Relaxed crystal structures

WMnB (P4/m), relaxed in r2SCAN:
{"group": "P4/m", "cell": {"a": 5.425, "c": 4.526}, "sites": [["W", "4j", 0.163, 0.3208, 0], ["Mn", "4k", 0.1711, 0.6549, 0.5], ["B", "2g", 0, 0, 0.3042], ["B", "2h", 0.5, 0.5, 0.2389]]}

WMnB (P4/mbm), no spin, relaxed in r2SCAN:
{"group": "P4/mbm", "cell": {"a": 5.307, "c": 4.472}, "sites": [["W", "4g", 0.1735, 0.6735, 0], ["Mn", "4h", 0.3374, 0.8374, 0.5], ["B", "4e", 0, 0, 0.3001]]}

W4MnB3 (I4/mcm), relaxed in r2SCAN:
{"group": "I4/mcm", "cell": {"a": 5.708, "c": 11.011}, "sites": [["Mn", "4c", 0, 0, 0], ["W", "16l", 0.172, 0.672, 0.1443], ["B", "4a", 0, 0, 0.25], ["B", "8h", 0.3805, 0.8805, 0]]}

TaW4B3 (I4/mcm), no spin, relaxed in r2SCAN:
{"group": "I4/mcm", "cell": {"a": 5.953, "c": 10.883}, "sites": [["Ta", "4c", 0, 0, 0], ["W", "16l", 0.1651, 0.6651, 0.1462], ["B", "4a", 0, 0, 0.25], ["B", "8h", 0.381, 0.881, 0]]}

W4CoB3 (I4/mcm), relaxed in r2SCAN:
{"group": "I4/mcm", "cell": {"a": 5.469, "c": 11.786}, "sites": [["Co", "4c", 0, 0, 0], ["W", "16l", 0.1753, 0.6753, 0.1482], ["B", "4a", 0, 0, 0.25], ["B", "8h", 0.3781, 0.8781, 0]]}

WReB (Fddd), relaxed in r2SCAN:
{"group": "Fddd", "origin": 2, "cell": {"a": 4.544, "b": 7.993, "c": 15.659}, "sites": [["W", "16g", 0.125, 0.125, 0.0422], ["Re", "16f", 0.125, 0.4601, 0.125], ["B", "16g", 0.125, 0.125, 0.4991]]}

WOsB (Fddd), no spin, relaxed in r2SCAN:
{"group": "Fddd", "origin": 2, "cell": {"a": 4.551, "b": 7.994, "c": 15.447}, "sites": [["W", "16g", 0.125, 0.125, 0.0422], ["Os", "16f", 0.125, 0.4597, 0.125], ["B", "16g", 0.125, 0.125, 0.5001]]}

WReB (P6222), no spin, relaxed in r2SCAN:
{"group": "P6_222", "cell": {"a": 4.58, "c": 11.738}, "sites": [["W", "6f", 0.5, 0, 0.1103], ["Re", "6i", 0.1661, 0.3322, 0], ["B", "3b", 0, 0, 0.5], ["B", "3d", 0.5, 0, 0.5]]}
